Relaxed point defects in BaSr4Ti5O15 (P4/mmm)

Each is one defect in a periodic cell, named by the atoms that it adds and removes. Nearby atoms may have rearranged, and its site needn't be the most stable one. Unless it was free, the lattice is the bulk crystal's, which may come from another functional.

O in place of one Ti atom (Ba5O76Sr20Ti24, charge -1, atomic moments summing to 0.9 μB), loosely relaxed in r2SCAN:
125
Lattice="7.8496 -3.9248 0 3.9248 7.8496 0 3.9248 0 19.6243" pbc="T T T"
Ba 0.053 0.065 0.003
O 5.857 5.909 0.047
Ba 7.968 -0.109 0.055
O 5.845 1.957 0.078
Ti 5.917 -2.011 2.022
O 2.39 1.571 1.958
Ti 6.053 1.849 2.02
Ti 9.933 1.971 2.025
O 9.678 3.972 2.043
Ti 5.904 5.692 2.015
O 3.981 6.119 2.043
O 7.688 -1.96 2.077
O 5.815 0.016 2.05
O 2.123 0.245 2.132
O 9.907 0.197 2.09
O 7.839 1.961 2.086
O 5.742 3.885 2.083
O 7.745 5.903 2.055
O 3.723 1.84 2.16
Sr 8.025 -0.164 3.892
O 5.752 1.962 3.946
O 5.815 -1.941 4.008
Sr 3.975 -0.081 4.045
O 9.842 2.066 3.995
Sr 3.839 3.822 4.005
Sr 7.914 3.899 4.017
Sr 11.848 3.996 3.964
O 5.848 6.006 3.955
O 1.914 1.999 4.187
O 5.856 3.955 5.846
Ti 5.922 -2.004 5.927
Ti 5.919 1.912 5.902
Ti 9.846 1.93 5.907
O 7.824 2.012 5.865
Ti 5.897 5.841 5.909
O 7.81 5.916 5.938
Ti 9.855 -2.027 5.954
O 7.803 -1.933 5.996
O 1.945 0 6.047
O 5.858 0.032 5.954
O 9.802 0.059 5.97
O 3.928 1.993 6.033
O 11.753 2.01 5.956
O 9.778 3.965 5.966
O 5.827 -1.933 7.892
O 9.746 -1.871 7.943
Sr 3.938 -0.048 7.874
Sr 7.868 -0.027 7.856
O 5.926 2.042 7.866
O 9.756 2.011 7.884
Sr 3.942 3.891 7.867
Sr 7.86 3.899 7.86
Sr 11.786 3.888 7.87
O 5.862 5.83 7.879
O 9.787 -3.9 9.792
Ti 9.83 -2.008 9.809
O 5.863 0.034 9.789
Ti 5.911 1.917 9.801
Ti 9.826 1.917 9.799
O 3.909 1.997 9.808
O 7.832 2.006 9.849
O 11.748 2.008 9.809
O 9.784 3.96 9.839
Ti 5.903 5.835 9.807
Ti 9.829 5.842 9.803
O 7.817 5.926 9.832
O 7.812 -1.923 9.851
O 9.792 0.04 9.855
O 5.856 3.949 9.872
Sr 7.865 -0.034 11.747
Sr 11.79 -0.038 11.749
Sr 7.859 3.89 11.748
Sr 11.795 3.891 11.747
O 9.787 -1.94 11.77
Sr 3.935 -0.032 11.751
O 5.862 1.953 11.75
O 9.809 1.997 11.766
O 9.764 5.944 11.766
O 5.86 5.955 11.76
Ti 9.84 -2.004 13.698
O 7.819 -1.923 13.691
O 5.869 0.018 13.736
O 9.793 0.035 13.705
Ti 5.916 1.911 13.685
Ti 9.843 1.921 13.671
O 3.9 2.003 13.695
O 7.845 1.996 13.697
O 11.763 2.006 13.694
O 9.788 3.949 13.676
O 5.874 3.962 13.655
O 13.715 3.962 13.715
Ti 5.909 5.845 13.694
Ti 9.834 5.839 13.679
O 7.828 5.933 13.712
O 9.748 -1.917 15.641
Sr 3.93 -0.038 15.632
Sr 7.869 -0.047 15.625
Sr 11.803 -0.029 15.634
O 5.869 2.039 15.567
O 13.71 2.002 15.643
Sr 7.861 3.89 15.624
Sr 11.802 3.895 15.638
O 9.788 5.827 15.648
O 9.856 2.004 15.651
O 11.744 -1.934 17.48
O 5.873 -0.015 17.457
Ti 5.923 1.9 17.528
Ti 9.84 1.911 17.548
O 7.873 1.976 17.477
O 5.885 3.969 17.51
Ti 9.849 -2.004 17.587
O 7.818 -1.94 17.575
O 9.809 0.03 17.579
Ti 13.765 1.917 17.595
O 11.764 1.99 17.608
O 9.79 3.936 17.616
O 13.728 3.957 17.551
Ti 9.821 5.834 17.552
O 7.839 5.916 17.578
O 5.896 1.957 19.324
O 9.784 -1.942 19.584
Ba 7.861 -0.036 19.57
O 13.758 2.004 19.608
Ba 7.795 3.854 19.611
Ba 11.796 3.903 19.586

O in place of one Ti atom (Ba5O76Sr20Ti24, charge -3, atomic moments summing to 0.9 μB), loosely relaxed in r2SCAN:
125
Lattice="7.8496 -3.9248 0 3.9248 7.8496 0 3.9248 0 19.6243" pbc="T T T"
Ba 3.913 -0.015 0.004
Ba 7.846 -0.008 0.009
Ba 3.914 3.909 0.006
Ba 3.921 7.84 0.01
Ti 5.905 -1.991 2.043
O 7.796 -1.943 1.976
O 1.944 -0.012 2.008
O 5.852 0.011 2
O 9.797 0.039 2.002
O 3.929 1.975 2.04
O 7.844 1.989 1.976
O 5.859 3.924 1.997
O 9.774 3.951 1.996
Ti 5.877 5.845 2.035
O 3.899 5.905 2.01
O 7.807 5.891 1.999
Ti 1.982 1.934 2.084
Ti 5.899 1.916 2.082
Ti 9.811 1.953 2.052
O 1.839 1.978 3.823
O 5.804 -1.943 3.928
O 5.997 1.953 3.934
O 9.782 2.025 3.93
O 5.856 5.818 3.931
Sr 3.864 -0.107 3.969
Sr 7.868 3.912 3.981
Sr 3.865 3.994 3.975
Sr 7.962 -0.11 4.078
Sr 11.892 4.034 4.107
O 3.824 1.942 5.291
Ti 5.895 -1.976 5.931
O 7.677 -1.902 5.898
O 1.996 -0.162 5.906
O 5.711 0.035 5.91
O 9.797 0.163 5.903
Ti 9.865 1.941 5.938
Ti 5.992 1.959 5.946
O 7.82 1.998 5.895
O 11.748 2.02 5.915
O 5.708 3.825 5.926
O 9.785 3.966 5.921
O 7.78 5.731 5.925
Ti 5.901 5.907 5.933
O 3.78 1.941 6.617
Sr 11.902 4.029 7.739
Sr 7.97 -0.12 7.762
O 5.837 -1.924 7.906
Sr 3.882 -0.127 7.893
O 6.027 1.939 7.896
O 9.756 2.007 7.899
Sr 7.877 3.908 7.879
Sr 3.876 4.006 7.897
O 5.845 5.843 7.898
O 9.633 -1.94 8.031
Ti 9.851 -2.01 9.783
Ti 5.909 1.897 9.81
Ti 9.822 1.938 9.829
O 3.929 1.986 9.781
O 11.746 2.003 9.837
O 5.848 3.931 9.847
O 9.766 3.954 9.846
Ti 5.89 5.831 9.831
Ti 9.845 5.84 9.828
O 7.805 5.894 9.843
O 7.796 -1.941 9.938
O 5.844 0.013 9.874
O 9.801 0.045 9.877
O 7.835 2 9.909
O 13.729 3.919 9.875
Sr 11.794 3.897 11.746
O 9.822 -1.92 11.816
Sr 3.925 -0.034 11.76
Sr 7.868 -0.028 11.753
Sr 11.778 -0.04 11.759
O 5.824 1.99 11.78
O 9.814 2.022 11.784
Sr 7.847 3.896 11.766
O 5.848 5.886 11.783
O 9.724 5.904 11.788
Ti 9.83 -2.007 13.699
O 7.815 -1.921 13.689
O 5.859 0.025 13.705
O 9.783 0.036 13.715
Ti 5.902 1.917 13.709
Ti 9.83 1.924 13.718
O 7.824 2.002 13.686
O 11.749 2.004 13.72
O 13.702 3.948 13.708
O 5.856 3.951 13.72
O 9.779 3.956 13.726
Ti 5.9 5.843 13.724
Ti 9.826 5.844 13.709
O 7.814 5.933 13.727
O 3.901 2.002 13.751
O 5.878 1.986 15.636
O 9.778 1.995 15.642
O 13.7 1.995 15.648
O 9.788 5.923 15.646
O 9.751 -1.932 15.652
Sr 3.926 -0.024 15.651
Sr 7.854 -0.028 15.652
Sr 11.773 -0.029 15.655
Sr 7.852 3.894 15.651
Sr 11.776 3.899 15.655
O 11.743 -1.935 17.528
O 5.857 0.018 17.539
O 9.788 0.022 17.542
O 7.827 1.989 17.539
O 11.748 1.989 17.544
O 9.784 3.948 17.54
O 13.713 3.949 17.545
O 5.861 3.951 17.533
O 7.822 5.914 17.539
Ti 9.819 -2.005 17.601
O 7.815 -1.933 17.559
Ti 5.897 1.917 17.608
Ti 9.819 1.917 17.617
Ti 13.745 1.921 17.612
Ti 9.818 5.844 17.602
O 5.87 1.973 19.52
O 9.783 -1.952 19.565
O 9.79 1.961 19.556
O 13.728 1.977 19.561
Ba 11.76 3.909 19.619
O 9.782 5.882 19.571

Ba in place of one O atom (Ba6O74Sr20Ti25, charge +4), loosely relaxed in r2SCAN:
125
Lattice="7.8496 -3.9248 0 3.9248 7.8496 0 3.9248 0 19.6243" pbc="T T T"
O 5.86 1.941 0.036
O 5.921 5.877 0.002
O 5.876 -1.961 0.055
O 1.957 1.959 0.059
Ti 5.891 -1.965 1.945
Ti 9.75 1.907 1.901
Ti 1.94 1.967 1.926
O 3.925 5.804 1.921
Ti 5.94 5.829 1.907
O 1.983 0.003 2.041
Ti 5.859 1.945 1.978
O 7.843 1.939 2.024
O 5.913 3.917 2.031
O 9.781 3.908 2.001
O 7.838 -1.992 2.063
O 5.869 -0.009 2.087
O 9.777 -0.017 2.055
O 3.902 1.983 2.144
O 7.858 5.881 2.117
Sr 11.753 3.676 3.397
Sr 7.831 0.113 3.824
Sr 3.974 4.002 3.812
Sr 3.862 0.043 3.851
Sr 7.852 3.929 3.866
O 5.96 1.988 3.986
O 9.846 1.968 3.955
O 5.804 5.886 3.973
O 5.972 -1.982 4.103
O 9.664 -1.894 4.154
Ba 7.855 -2.848 5.912
Ti 5.457 -1.778 5.94
O 2.172 0.031 5.912
O 7.917 1.796 5.93
Ti 6.061 2.085 5.903
Ti 9.805 2.098 5.897
Ti 2.447 2.205 5.934
O 11.736 2.404 5.918
O 9.499 3.947 5.915
O 5.905 3.962 5.923
Ti 5.741 6.016 5.899
O 5.983 -0.03 5.965
O 10.143 0.09 5.962
O 4.143 1.891 5.967
O 7.676 5.97 6.051
O 9.61 -1.943 7.724
O 6.1 -2.037 7.772
O 5.992 2.023 7.88
O 9.852 2.003 7.914
O 5.731 5.891 7.906
Sr 3.843 0.048 7.981
Sr 7.834 0.122 8.005
Sr 7.854 3.918 7.952
Sr 3.983 4.019 8.023
Sr 11.75 3.692 8.471
O 3.907 1.995 9.689
O 7.87 5.879 9.661
O 1.998 0.01 9.849
O 5.865 -0.011 9.752
O 9.781 -0.021 9.782
Ti 5.857 1.948 9.808
Ti 5.887 -1.958 9.857
O 7.845 -1.996 9.901
Ti 9.792 -1.953 9.879
O 7.838 1.928 9.865
Ti 9.746 1.912 9.894
O 5.924 3.915 9.868
O 9.78 3.912 9.915
Ti 5.95 5.825 9.874
O 11.779 1.894 9.999
O 9.883 -1.928 11.744
O 9.724 5.939 11.741
Sr 3.914 0 11.806
Sr 7.821 -0.013 11.819
Sr 11.774 -0.001 11.811
O 5.825 1.914 11.753
O 9.753 1.888 11.795
Sr 7.861 3.895 11.811
O 6.022 5.889 11.771
Sr 11.771 3.894 11.88
O 7.851 -1.974 13.638
Ti 9.814 -1.966 13.717
O 5.889 -0.011 13.727
O 9.807 -0.015 13.749
O 3.916 1.947 13.739
Ti 9.803 1.945 13.717
O 11.78 1.948 13.665
Ti 5.878 1.954 13.678
O 7.832 1.956 13.716
O 5.881 3.913 13.689
O 9.817 3.917 13.671
O 13.733 3.919 13.691
Ti 5.898 5.874 13.711
Ti 9.802 5.885 13.712
O 7.861 5.874 13.778
O 9.779 -1.992 15.65
Sr 3.918 -0.014 15.63
Sr 7.843 -0.009 15.634
Sr 11.769 -0.008 15.632
O 5.878 1.959 15.647
O 13.706 1.951 15.645
Sr 7.85 3.909 15.633
Sr 11.769 3.902 15.64
O 9.868 5.859 15.645
O 9.814 1.971 15.653
Ti 9.796 -1.979 17.531
Ti 5.882 1.948 17.5
Ti 13.725 1.937 17.541
O 7.853 5.869 17.54
Ti 9.815 5.865 17.535
O 7.854 -1.976 17.582
O 11.765 -1.977 17.565
O 5.883 -0.014 17.554
O 9.805 -0.015 17.554
O 7.841 1.943 17.561
Ti 9.803 1.947 17.557
O 11.762 1.945 17.566
O 5.881 3.907 17.556
O 9.807 3.91 17.569
O 13.735 3.909 17.565
Ba 7.845 7.825 19.515
Ba 7.843 -0.003 19.574
Ba 11.748 -0.023 19.555
O 13.714 1.929 19.603
Ba 7.847 3.906 19.558
Ba 11.778 3.897 19.563

Sr in place of one O atom (Ba5O74Sr21Ti25, charge +4), loosely relaxed in r2SCAN:
125
Lattice="7.8496 -3.9248 0 3.9248 7.8496 0 3.9248 0 19.6243" pbc="T T T"
O 5.852 1.939 0.044
O 1.977 1.969 0.05
O 5.932 5.883 0.02
O 5.862 -1.955 0.057
Ti 5.9 -1.964 1.927
Ti 9.759 1.91 1.944
Ti 1.937 1.971 1.9
O 3.93 5.828 1.945
O 7.842 -1.985 1.992
O 1.992 0.016 2.046
Ti 5.863 1.945 1.998
O 7.842 1.937 2.032
O 5.913 3.921 2.039
O 9.778 3.92 2.019
Ti 5.941 5.834 1.952
O 5.864 -0.016 2.116
O 9.784 -0.022 2.089
O 3.885 1.992 2.181
O 7.878 5.885 2.178
Sr 11.76 3.745 3.409
Sr 3.854 0.056 3.883
Sr 7.829 0.072 3.865
Sr 7.853 3.919 3.899
Sr 3.985 4.02 3.854
O 5.949 2.001 3.981
O 9.849 1.978 3.953
O 5.801 5.896 3.968
O 6.207 -2.022 4.192
O 9.442 -1.968 4.245
Sr 7.848 -3.056 5.936
Ti 5.534 -1.773 5.94
O 2.169 0.008 5.928
O 7.891 1.835 5.926
O 4.075 1.965 5.948
Ti 6.02 2.083 5.901
Ti 9.798 2.095 5.899
Ti 2.342 2.199 5.943
O 11.746 2.35 5.921
O 9.547 3.932 5.922
O 5.887 3.969 5.92
Ti 5.773 6.012 5.907
O 5.884 0.022 5.96
O 10.057 0.093 5.962
O 7.728 5.922 5.981
O 6.257 -2.054 7.689
O 9.432 -1.999 7.657
Sr 3.843 0.049 7.95
O 5.977 2.034 7.872
O 9.854 2.01 7.914
Sr 7.855 3.908 7.922
O 5.759 5.891 7.9
Sr 7.835 0.091 7.961
Sr 3.993 4.037 7.98
Sr 11.763 3.727 8.475
O 3.891 2 9.636
O 7.889 5.876 9.612
O 5.865 -0.017 9.719
O 9.78 -0.028 9.744
O 2.009 0.015 9.844
Ti 5.858 1.947 9.785
Ti 5.894 -1.959 9.876
O 7.846 -2 9.949
Ti 9.793 -1.951 9.891
O 7.835 1.927 9.856
Ti 9.749 1.91 9.866
O 5.925 3.915 9.864
O 9.78 3.917 9.896
Ti 5.959 5.826 9.861
O 11.789 1.901 9.982
O 9.913 -1.915 11.737
O 5.804 1.904 11.738
O 9.697 5.946 11.731
Sr 3.914 0.001 11.804
Sr 7.823 -0.005 11.811
Sr 11.783 0.009 11.796
O 9.762 1.881 11.781
Sr 7.864 3.89 11.8
O 6.042 5.89 11.762
Sr 11.773 3.883 11.877
O 7.854 -1.973 13.613
Ti 9.816 -1.964 13.719
O 5.892 -0.012 13.724
O 9.806 -0.015 13.75
O 3.916 1.947 13.748
Ti 9.804 1.945 13.706
O 11.784 1.945 13.658
Ti 5.876 1.956 13.666
O 7.832 1.957 13.698
O 5.883 3.913 13.677
O 9.82 3.917 13.659
O 13.734 3.921 13.681
Ti 5.904 5.874 13.713
Ti 9.805 5.884 13.729
O 7.864 5.874 13.787
O 9.769 -1.995 15.647
Sr 3.921 -0.016 15.635
Sr 7.843 -0.004 15.634
Sr 11.773 0.001 15.631
O 5.885 1.963 15.642
O 9.813 1.978 15.65
O 13.706 1.953 15.648
Sr 7.853 3.913 15.636
Sr 11.77 3.897 15.644
O 9.879 5.856 15.649
Ti 9.796 -1.976 17.528
Ti 5.885 1.955 17.493
O 7.859 5.87 17.546
O 7.857 -1.975 17.587
O 11.765 -1.974 17.564
O 5.886 -0.01 17.557
O 9.807 -0.014 17.552
O 7.843 1.947 17.561
Ti 13.727 1.941 17.56
Ti 9.802 1.951 17.559
O 11.763 1.951 17.571
O 5.883 3.912 17.558
O 9.81 3.913 17.578
O 13.736 3.913 17.57
Ti 9.822 5.87 17.563
Ba 7.845 7.821 19.525
Ba 7.847 -0.004 19.584
Ba 11.749 -0.012 19.56
O 13.717 1.929 19.617
Ba 7.856 3.922 19.576
Ba 11.777 3.897 19.583

Sr in place of one Ti atom (Ba5O75Sr21Ti24, charge -2), loosely relaxed in r2SCAN:
125
Lattice="7.8496 -3.9248 0 3.9248 7.8496 0 3.9248 0 19.6243" pbc="T T T"
Sr 2.016 1.898 1.929
Ti 5.849 -1.943 1.995
O 5.914 -0.007 2.04
O 9.802 0.207 2.017
Ti 5.94 1.977 1.974
O 7.879 1.989 2.027
Ti 9.819 2.002 2.008
O 5.889 3.886 1.972
Ti 5.882 5.843 2.002
O 7.813 5.841 2.039
O 7.637 -2.041 2.106
O 9.752 3.949 2.059
O 3.918 5.905 2.057
O 4.192 1.918 2.399
O 1.982 -0.268 2.451
Sr 7.839 0.007 3.932
O 5.817 -1.942 4.023
Sr 3.985 -0.068 4.008
O 9.781 1.973 4.037
Sr 3.913 3.904 3.978
Sr 7.894 3.908 3.955
Sr 11.738 3.904 3.98
O 5.892 5.574 4.044
O 6.129 2.026 4.059
O 9.665 -1.679 4.193
O 1.961 -0.012 5.824
Ti 5.914 -2.006 5.916
Ti 9.84 -2.024 5.923
O 5.899 0.007 5.946
Ti 5.927 1.933 5.901
Ti 9.819 1.904 5.944
O 3.944 1.965 5.885
O 11.777 1.987 5.944
Ti 5.898 5.813 5.886
O 9.8 3.949 5.952
O 7.823 5.909 5.995
O 7.818 -1.97 6.084
O 7.874 1.973 6.116
O 5.886 3.904 6.149
O 9.831 0.041 6.158
O 9.888 -2.069 7.934
O 5.821 -1.946 7.914
Sr 3.942 -0.043 7.85
Sr 7.842 -0.029 7.869
O 5.797 1.87 7.92
O 9.906 2.094 7.923
Sr 3.939 3.887 7.876
Sr 7.873 3.911 7.871
Sr 11.79 3.901 7.856
O 5.85 6.007 7.916
Ti 9.827 -2.001 9.81
O 7.841 -1.945 9.794
O 9.805 0.015 9.755
Ti 5.894 1.928 9.785
Ti 9.824 1.935 9.787
O 7.847 1.978 9.777
O 5.879 3.935 9.765
Ti 5.894 5.861 9.793
Ti 9.819 5.856 9.801
O 5.88 0.002 9.897
O 3.92 1.989 9.936
O 11.773 1.981 9.911
O 9.8 3.942 9.896
O 7.838 5.912 9.853
O 13.723 3.937 9.954
Sr 3.925 -0.001 11.74
Sr 7.841 0.015 11.731
Sr 11.768 0.015 11.739
Sr 7.845 3.937 11.73
Sr 11.763 3.94 11.747
O 9.735 -1.864 11.775
O 9.76 1.903 11.77
O 5.959 2.013 11.762
O 5.917 5.81 11.776
O 9.826 5.883 11.775
O 3.918 1.945 13.634
O 13.74 3.927 13.628
O 7.843 -1.983 13.729
Ti 9.793 -1.908 13.67
O 5.889 -0.015 13.668
O 7.86 1.945 13.748
O 11.78 1.948 13.656
Ti 5.871 2.02 13.665
Ti 9.79 2.009 13.67
O 9.812 3.908 13.664
Ti 5.868 5.937 13.666
O 7.855 5.872 13.711
Ti 9.8 5.936 13.67
O 9.817 -0.001 13.763
O 5.886 3.922 13.752
O 9.799 -2.007 15.625
Sr 3.897 0.038 15.599
Sr 7.833 0.027 15.604
Sr 11.758 0.053 15.611
O 5.844 1.892 15.562
O 9.895 1.989 15.635
O 13.716 2.031 15.625
Sr 7.843 3.978 15.603
Sr 11.762 3.963 15.619
O 9.802 5.824 15.633
O 7.873 1.952 17.424
O 5.896 3.935 17.434
O 7.841 -1.973 17.54
O 11.75 -1.96 17.488
Ti 9.805 -1.919 17.546
O 5.879 -0.037 17.462
O 9.802 -0.012 17.524
Ti 5.865 2.031 17.487
Ti 9.781 2.02 17.536
O 7.848 5.865 17.542
Ti 9.792 5.954 17.541
O 11.779 1.936 17.572
Ti 13.707 2.018 17.562
O 9.812 3.91 17.58
O 13.749 3.923 17.552
O 5.926 1.929 19.3
Ba 11.745 -3.901 19.587
O 9.781 -1.94 19.573
Ba 7.859 -0.019 19.565
Ba 11.788 0.015 19.598
O 9.778 1.924 19.599
O 13.76 2.006 19.558
Ba 11.762 3.94 19.598
Ba 7.843 3.957 19.581
O 9.785 5.93 19.616

Ti in place of one O atom (Ba5O74Sr20Ti26, charge +2), loosely relaxed in r2SCAN:
125
Lattice="7.8496 -3.9248 0 3.9248 7.8496 0 3.9248 0 19.6243" pbc="T T T"
Ti 9.176 -1.18 -0.001
Ba 3.86 0.009 -0.001
O 5.692 2.095 0.049
O 9.764 2.061 0.003
Ba 4.077 4.011 -0.001
Ba 7.837 3.963 0
O 5.923 5.914 0.014
Ba 3.899 7.708 0.003
O 7.996 -1.901 1.547
O 9.764 -0.059 1.62
Ti 5.885 -1.973 2.001
Ti 9.793 1.931 1.993
O 5.856 0.021 2.105
O 7.83 2.002 2.083
O 5.902 3.938 2.107
O 9.869 3.916 2.086
O 3.931 5.843 2.073
Ti 5.884 5.85 2.093
O 7.897 5.874 2.113
O 1.983 -0.025 2.18
O 3.911 1.985 2.223
Ti 5.848 2.021 2.155
Ti 2.044 1.824 2.26
O 6.108 -1.943 3.926
O 9.803 1.784 3.934
Sr 4.019 -0.095 4.044
Sr 7.802 0.051 4.013
O 5.927 2 4.017
Sr 11.744 3.834 4.031
Sr 7.888 3.899 3.994
O 5.877 5.848 3.988
O 9.561 -1.735 4.053
Sr 3.948 3.948 4.072
O 3.909 1.979 5.829
O 9.804 3.92 5.815
O 7.865 5.893 5.844
Ti 5.956 -2.025 5.931
O 1.968 0.016 5.861
O 5.886 0.003 5.935
Ti 9.836 1.899 5.937
O 11.775 1.988 5.912
Ti 5.934 5.845 5.939
Ti 9.839 -2.006 5.969
Ti 5.905 1.93 5.975
O 7.844 1.976 5.959
O 5.88 3.937 5.959
O 7.839 -1.971 6.088
O 9.821 0.027 6.06
O 5.801 -2.035 7.86
O 9.904 -2.004 7.884
Sr 3.959 -0.056 7.876
Sr 7.877 -0.042 7.884
O 5.801 1.982 7.869
O 9.838 2.063 7.867
Sr 3.951 3.891 7.89
Sr 7.879 3.889 7.869
Sr 11.816 3.877 7.881
O 5.924 5.918 7.865
O 7.845 -1.949 9.741
O 5.884 -0.002 9.75
O 7.846 1.98 9.746
O 9.814 -3.919 9.815
Ti 9.86 -2.033 9.814
O 9.809 0.008 9.771
Ti 5.929 1.892 9.817
Ti 9.852 1.909 9.778
O 11.773 1.972 9.815
O 5.885 3.934 9.835
Ti 5.935 5.831 9.82
Ti 9.858 5.822 9.795
O 3.926 1.977 9.903
O 9.819 3.935 9.89
O 7.849 5.894 9.859
Sr 3.958 -0.052 11.74
Sr 7.89 -0.052 11.731
Sr 11.798 -0.038 11.728
O 5.975 1.895 11.742
O 9.761 1.913 11.744
Sr 7.871 3.884 11.723
Sr 11.814 3.891 11.741
O 9.717 -1.971 11.767
O 5.873 5.954 11.757
O 9.873 5.973 11.763
O 3.92 1.956 13.542
Ti 9.832 1.927 13.627
O 5.897 3.945 13.566
O 9.804 3.934 13.617
Ti 9.88 -2.019 13.686
O 9.815 0.004 13.731
Ti 5.912 1.912 13.66
O 11.767 1.978 13.69
Ti 5.908 5.818 13.663
Ti 9.862 5.845 13.663
O 7.85 5.908 13.694
O 7.867 -1.963 13.794
O 5.896 0.014 13.797
O 7.84 1.977 13.777
O 13.736 3.922 13.78
Sr 7.867 3.945 15.539
Sr 3.889 -0.099 15.583
Sr 7.941 -0.101 15.577
Sr 11.736 0.042 15.605
O 9.84 2.034 15.608
O 5.664 2.201 15.575
Sr 11.825 3.898 15.62
O 9.795 5.81 15.635
O 10.041 -1.954 15.703
O 13.738 1.792 15.69
O 5.911 -0.033 17.432
Ti 5.978 1.815 17.368
O 7.844 1.989 17.436
Ti 9.781 2.016 17.438
O 7.899 -1.974 17.508
O 9.783 0.032 17.512
O 11.755 2.004 17.538
O 13.797 3.917 17.545
Ti 9.811 5.839 17.515
Ti 9.809 -1.986 17.62
Ti 13.725 1.918 17.623
O 9.835 3.932 17.552
O 7.862 5.845 17.557
O 5.838 3.875 18.003
O 11.933 -1.905 18.077
O 9.71 -1.93 19.622
Ba 11.245 0.442 19.62

Ti in place of one O atom (Ba5O74Sr20Ti26, charge +4), loosely relaxed in r2SCAN:
125
Lattice="7.8496 -3.9248 0 3.9248 7.8496 0 3.9248 0 19.6243" pbc="T T T"
O 5.904 1.949 0.013
O 1.991 1.957 0.005
O 9.838 1.985 0.003
O 5.893 -1.981 0.082
O 5.954 5.887 0.06
Ti 5.934 -1.983 1.902
Ti 1.97 1.955 1.939
Ti 5.874 1.959 1.928
Ti 9.848 1.953 1.898
O 7.889 -1.965 2.033
O 9.836 0.009 2
O 3.955 1.972 2.013
O 7.861 1.98 1.996
O 3.939 5.869 2.013
Ti 5.945 5.883 1.991
O 2.004 0.006 2.059
O 5.889 -0.034 2.096
O 5.904 3.927 2.072
O 9.823 3.933 2.123
O 7.914 5.865 2.249
Sr 7.889 0.143 3.651
Sr 3.932 0.07 3.828
Sr 7.774 3.768 3.847
Sr 11.756 3.767 3.775
Sr 3.967 3.936 3.793
O 5.89 1.934 3.984
O 9.776 1.892 4.008
O 2.086 2.03 3.989
O 5.785 5.94 4.015
O 6.515 -2.004 4.378
O 8.736 -3.288 5.928
Ti 10.031 -1.891 5.881
O 9.074 -0.201 5.91
Ti 5.961 1.799 5.906
O 11.634 1.75 5.932
Ti 9.692 1.942 5.906
O 5.912 3.906 5.917
Ti 5.712 5.674 5.911
O 7.553 6.378 5.932
Ti 5.378 -2.071 5.959
Ti 7.615 -1.68 5.983
O 6.045 -0.077 5.985
O 3.986 1.783 5.981
O 7.793 2.001 5.967
O 9.47 3.898 5.951
O 6.487 -2.022 7.582
O 5.764 5.923 7.837
O 9.845 -1.857 7.875
O 9.801 1.865 7.878
O 5.892 1.977 7.908
Sr 3.917 0.09 8.005
Sr 7.759 3.761 7.999
Sr 3.955 3.921 8.031
Sr 11.731 3.72 8.056
Sr 7.874 0.179 8.198
O 7.905 5.868 9.556
O 9.817 3.934 9.732
Ti 9.784 -1.979 9.819
O 1.989 0.008 9.791
O 5.87 -0.028 9.772
O 3.933 1.986 9.846
O 5.895 3.94 9.833
Ti 5.947 5.874 9.817
O 7.868 -1.951 9.913
O 9.816 0.014 9.918
Ti 9.837 1.942 9.896
O 11.793 1.949 9.896
Ti 5.847 1.956 9.865
O 7.853 1.988 9.889
Ti 9.837 5.854 9.892
O 6.035 5.915 11.731
O 9.727 5.851 11.715
O 9.87 -2.002 11.773
Sr 3.937 0.016 11.808
Sr 7.862 0.01 11.831
Sr 11.789 -0.005 11.795
O 5.884 1.933 11.773
O 9.819 2.037 11.78
Sr 7.854 3.891 11.807
Sr 11.812 3.904 11.811
O 7.859 -1.965 13.645
Ti 9.826 -1.962 13.653
O 5.909 -0.014 13.688
O 9.834 0.002 13.677
O 3.944 1.956 13.736
Ti 5.895 1.964 13.713
O 7.876 1.957 13.716
Ti 9.827 1.966 13.712
O 11.818 1.952 13.658
O 5.914 3.918 13.681
O 9.845 3.929 13.729
O 13.758 3.916 13.718
Ti 5.916 5.889 13.688
O 7.883 5.878 13.749
Ti 9.823 5.883 13.74
O 9.8 -1.951 15.638
Sr 3.952 0.001 15.63
Sr 7.865 0.007 15.631
Sr 11.8 0.002 15.619
O 9.866 1.95 15.648
O 13.753 1.947 15.639
Sr 7.868 3.921 15.639
Sr 11.795 3.918 15.625
O 5.913 1.955 15.654
O 9.874 5.895 15.654
Ti 9.83 -1.963 17.479
Ti 9.833 1.962 17.543
Ti 13.756 1.968 17.518
O 13.768 3.926 17.55
O 7.881 -1.967 17.586
O 11.792 -1.966 17.56
O 5.918 -0.005 17.57
O 9.838 -0.006 17.569
Ti 5.91 1.966 17.553
O 7.882 1.957 17.551
O 11.807 1.963 17.566
O 5.917 3.923 17.561
O 9.842 3.924 17.562
O 7.889 5.885 17.557
Ti 9.845 5.889 17.56
Ba 11.801 0.001 19.543
Ba 3.97 -0.011 19.56
Ba 7.871 0 19.572
Ba 7.882 3.931 19.563
Ba 11.789 3.914 19.574
